Relaxed structures: Ibam Ba2ZnBi2(010) on I-42m Zr3GeO8(001)

1 cell of Ba2ZnBi2(010) on 2 of Zr3GeO8(001), with [100] along [110]; the film is strained by −0.1% and −3.0% in the plane and +1.1% along its normal. The learned potential PET-MAD placed the film on the substrate, for up to three pairs of terminations. DFT then relaxed up to 6 Å on each side of the interface, with the rest of the substrate held and the rest of the film rigid, and the same atoms of each slab alone.

The interface (16 Ba, 16 Bi, 8 Ge, 64 O, 8 Zn and 24 Zr atoms), relaxed in r2SCAN+rVV10:
136
Lattice="5.0088 5.0088 0 -5.0088 5.0088 0 0 0 61.44" pbc="T T F"
O 1.163 1.177 6.63
O -1.17 3.853 6.631
O 3.839 3.853 6.631
O 1.163 6.186 6.63
Zr -0.005 2.514 7.589
Zr -2.511 5.018 7.588
Zr 2.498 5.018 7.588
Zr -0.005 7.523 7.589
O -1.504 1.508 8.48
O -3.507 3.511 8.479
O 1.502 3.511 8.479
O -1.504 6.517 8.48
O 1.074 1.077 9.306
O -1.073 3.934 9.306
O 1.074 6.085 9.306
O -1.073 8.943 9.306
Ge 0 0 10.217
Zr -2.505 2.506 10.193
Zr 2.503 2.506 10.193
Ge 0 5.009 10.217
O -1.078 1.078 11.129
O -3.929 3.932 11.129
O 1.079 3.932 11.129
O -1.078 6.087 11.129
O 1.519 1.519 11.872
O -1.519 3.49 11.872
O 3.49 3.49 11.872
O 1.519 6.528 11.872
Zr 0 2.504 12.824
Zr -2.504 5.009 12.824
Zr 2.504 5.009 12.824
Zr 0 7.513 12.824
O -0.985 0.985 13.775
O -4.023 4.023 13.775
O 0.985 4.023 13.775
O -0.985 5.994 13.775
O 1.435 1.435 14.5
O -1.435 3.573 14.5
O 3.573 3.573 14.5
O 1.435 6.444 14.5
Zr 0 0 15.437
Ge -2.504 2.504 15.437
Ge 2.504 2.504 15.437
Zr 0 5.009 15.437
O -1.435 1.435 16.374
O -3.573 3.573 16.374
O 1.435 3.573 16.374
O -1.435 6.444 16.374
O 0.986 0.986 17.099
O -0.986 4.023 17.099
O 4.023 4.023 17.099
O 0.986 5.994 17.099
Zr 0 2.504 18.051
Zr -2.504 5.009 18.051
Zr 2.504 5.009 18.051
Zr 0 7.513 18.051
O -1.519 1.519 19.003
O -3.49 3.49 19.003
O 1.519 3.49 19.003
O -1.519 6.528 19.003
O 1.069 1.069 19.728
O -1.069 3.94 19.728
O 3.94 3.94 19.728
O 1.069 6.078 19.728
Ge 0 0 20.665
Zr -2.504 2.504 20.665
Zr 2.504 2.504 20.665
Ge 0 5.009 20.665
O 1.069 3.942 21.59
O -1.067 6.078 21.59
O 3.94 6.076 21.59
O 1.067 8.949 21.59
O 1.525 1.525 22.347
O -1.525 3.483 22.347
O 3.484 3.484 22.346
O 1.525 6.533 22.346
Zr -0.001 2.503 23.291
Zr -2.505 5.008 23.291
Zr 2.504 5.008 23.275
Zr -0.001 7.512 23.275
O 1.014 4.007 24.215
O -0.998 6.02 24.215
O 3.996 6.006 24.215
O 1 9.002 24.215
O -1.375 3.631 25.006
O -3.633 6.381 25.006
O 1.396 6.401 25.041
O -1.395 8.619 25.041
Ge -2.488 2.518 25.852
Zr 0.022 5.028 25.925
Ge -2.52 7.494 25.852
Zr -0.022 9.993 25.925
O -1.385 1.483 26.773
O 1.386 3.519 26.773
O -3.522 3.62 26.773
O -1.486 6.392 26.773
Ba -2.269 2.735 29.077
Ba -2.744 7.269 29.075
Bi 0.232 5.236 29.26
Bi -0.236 9.777 29.261
Zn 2.502 5.001 30.905
Zn -0.003 7.506 30.905
Bi 2.295 7.299 32.586
Bi -2.3 7.714 32.586
Ba -0.196 4.809 32.899
Ba -4.816 5.196 32.898
Ba 2.296 7.293 36.205
Ba -2.298 7.718 36.204
Bi -0.204 4.811 36.544
Bi -4.808 5.191 36.545
Zn 0.002 2.494 38.18
Zn -2.503 4.999 38.185
Bi 2.302 2.304 39.819
Bi -2.303 2.685 39.82
Ba 0.208 5.212 40.16
Ba -0.208 9.797 40.159
Ba -2.298 2.709 43.48
Ba -2.713 7.293 43.48
Bi 4.805 4.811 43.82
Bi 0.201 5.191 43.821
Zn 2.506 4.999 45.46
Zn 0.002 7.503 45.456
Bi 2.302 7.313 47.095
Bi -2.303 7.694 47.096
Ba -0.208 4.788 47.435
Ba -4.801 5.212 47.436
Ba 2.296 7.293 50.756
Ba -2.298 7.718 50.755
Bi -0.192 4.809 51.127
Bi -4.817 5.192 51.127
Zn 0.003 2.5 52.733
Zn -2.499 5.006 52.732
Bi -2.309 2.693 54.387
Bi -2.696 7.313 54.389
Ba 0.175 5.175 54.692
Ba -0.168 9.839 54.689

The strained slab of Ibam Ba2ZnBi2(010) alone (16 Ba, 16 Bi and 8 Zn atoms), relaxed in r2SCAN+rVV10:
40
Lattice="5.0088 5.0088 0 -5.0088 5.0088 0 0 0 40.32" pbc="T T F"
Ba -2.325 2.668 7.367
Ba -2.683 7.319 7.366
Bi 0.192 5.185 7.61
Bi -0.191 9.811 7.61
Zn 2.504 4.994 9.257
Zn 0 7.497 9.258
Bi 2.31 7.302 10.9
Bi -2.311 7.691 10.899
Ba -0.201 4.791 11.224
Ba -4.808 5.193 11.224
Ba 2.296 7.276 14.544
Ba -2.298 7.7 14.543
Bi -0.204 4.793 14.884
Bi -4.808 5.174 14.885
Zn 0.002 2.477 16.519
Zn -2.502 4.982 16.524
Bi -2.302 2.668 18.16
Bi -2.707 7.295 18.159
Ba 0.209 5.194 18.499
Ba -0.207 9.78 18.499
Ba -2.298 2.691 21.819
Ba -2.713 7.276 21.82
Bi 0.201 5.174 22.16
Bi -0.204 9.802 22.159
Zn 2.507 4.982 23.8
Zn 0.002 7.486 23.795
Bi 2.302 7.295 25.434
Bi -2.302 7.677 25.436
Ba -0.207 4.771 25.774
Ba -4.8 5.194 25.775
Ba 2.296 7.276 29.096
Ba -2.298 7.7 29.095
Bi -0.191 4.792 29.466
Bi -4.816 5.175 29.466
Zn 0.004 2.482 31.073
Zn -2.498 4.989 31.071
Bi -2.309 2.676 32.726
Bi -2.696 7.296 32.728
Ba 0.175 5.158 33.032
Ba -0.167 9.821 33.029

The interface (16 Ba, 16 Bi, 8 Ge, 64 O, 8 Zn and 24 Zr atoms), relaxed in r2SCAN+rVV10:
136
Lattice="5.0088 5.0088 0 -5.0088 5.0088 0 0 0 61.44" pbc="T T F"
O 1.334 1.342 6.617
O -1.346 3.671 6.616
O 3.663 3.671 6.616
O 1.334 6.351 6.617
Ge 2.499 2.505 7.323
Ge 2.499 7.514 7.323
Zr -0.006 5.011 7.553
Zr 5.003 5.011 7.553
O 1.418 3.585 8.285
O -1.429 6.434 8.284
O 3.58 6.434 8.284
O 1.418 8.594 8.285
O 0.961 0.966 9.22
O -0.971 4.044 9.218
O 4.038 4.044 9.218
O 0.961 5.975 9.22
Zr -0.002 2.507 10.109
Zr -2.508 5.012 10.109
Zr 2.501 5.012 10.109
Zr -0.002 7.516 10.109
O -1.531 1.532 11.04
O -3.479 3.48 11.038
O 1.53 3.48 11.038
O -1.531 6.541 11.04
O 1.069 1.069 11.802
O -1.069 3.94 11.802
O 3.94 3.94 11.802
O 1.069 6.078 11.802
Ge 0 0 12.739
Zr -2.504 2.504 12.739
Zr 2.504 2.504 12.739
Ge 0 5.009 12.739
O -1.069 1.069 13.676
O -3.94 3.94 13.676
O 1.069 3.94 13.676
O -1.069 6.078 13.676
O 1.519 1.519 14.4
O -1.519 3.49 14.4
O 3.49 3.49 14.4
O 1.519 6.528 14.4
Zr 0 2.504 15.352
Zr -2.504 5.009 15.352
Zr 2.504 5.009 15.352
Zr 0 7.513 15.352
O -0.985 0.985 16.304
O -4.023 4.023 16.304
O 0.985 4.023 16.304
O -0.985 5.994 16.304
O 1.435 1.435 17.029
O -1.435 3.573 17.029
O 3.573 3.573 17.029
O 1.435 6.444 17.029
Zr 0 0 17.966
Ge -2.504 2.504 17.966
Ge 2.504 2.504 17.966
Zr 0 5.009 17.966
O -1.435 1.435 18.903
O -3.573 3.573 18.903
O 1.435 3.573 18.903
O -1.435 6.444 18.903
O 0.986 0.986 19.628
O -0.986 4.023 19.628
O 4.023 4.023 19.628
O 0.986 5.994 19.628
Zr 0 2.504 20.579
Zr -2.504 5.009 20.579
Zr 2.504 5.009 20.579
Zr 0 7.513 20.579
O -1.509 1.51 21.538
O -3.474 3.483 21.509
O 1.526 3.474 21.509
O -1.51 6.517 21.538
O -1.066 3.922 22.285
O 3.916 3.938 22.263
O -3.922 6.074 22.285
O 1.071 6.101 22.263
Zr -2.477 2.521 23.212
Ge -0.001 5.021 23.175
Ge 4.997 5.01 23.175
Zr -2.521 7.486 23.212
O 1.105 3.951 24.044
O 1.058 8.912 24.044
O -1.025 1.102 24.12
O -1.102 6.034 24.12
O 1.55 6.537 24.864
O -1.529 8.466 24.865
O -1.517 3.476 25.059
O -3.477 6.525 25.058
Zr 2.342 4.881 25.703
Zr 0.127 7.674 25.703
Zr -0.126 2.313 25.973
Zr -2.315 5.134 25.973
O 0.961 3.909 26.731
O -3.911 4.046 26.731
O 3.788 5.779 26.77
O -0.772 6.229 26.771
Ba 0.301 5.182 29.044
Ba -0.178 9.711 29.043
Bi -2.148 2.74 29.184
Bi -2.746 7.151 29.185
Zn 0.058 2.428 30.917
Zn -2.435 4.944 30.917
Bi -0.11 4.756 32.59
Bi -4.765 5.112 32.59
Ba 2.395 7.267 32.904
Ba -2.264 7.614 32.904
Ba -0.139 4.72 36.21
Ba -4.733 5.145 36.209
Bi 2.37 7.247 36.549
Bi -2.234 7.627 36.55
Zn 2.576 4.93 38.185
Zn 0.071 7.435 38.19
Bi 0.271 5.121 39.825
Bi -0.133 9.748 39.824
Ba -2.227 2.639 40.165
Ba -2.643 7.224 40.164
Ba 0.276 5.145 43.484
Ba -0.139 9.729 43.485
Bi -2.234 2.618 43.826
Bi -2.639 7.247 43.825
Zn 0.071 2.426 45.465
Zn -2.433 4.93 45.46
Bi -0.133 4.74 47.1
Bi -4.737 5.121 47.101
Ba 2.366 7.224 47.44
Ba -2.227 7.648 47.441
Ba -0.139 4.72 50.761
Ba -4.733 5.145 50.76
Bi 2.382 7.245 51.132
Bi -2.243 7.628 51.132
Zn 2.577 4.936 52.738
Zn 0.075 7.442 52.736
Bi 0.265 5.129 54.392
Bi -0.123 9.749 54.394
Ba -2.26 2.602 54.697
Ba -2.603 7.266 54.694
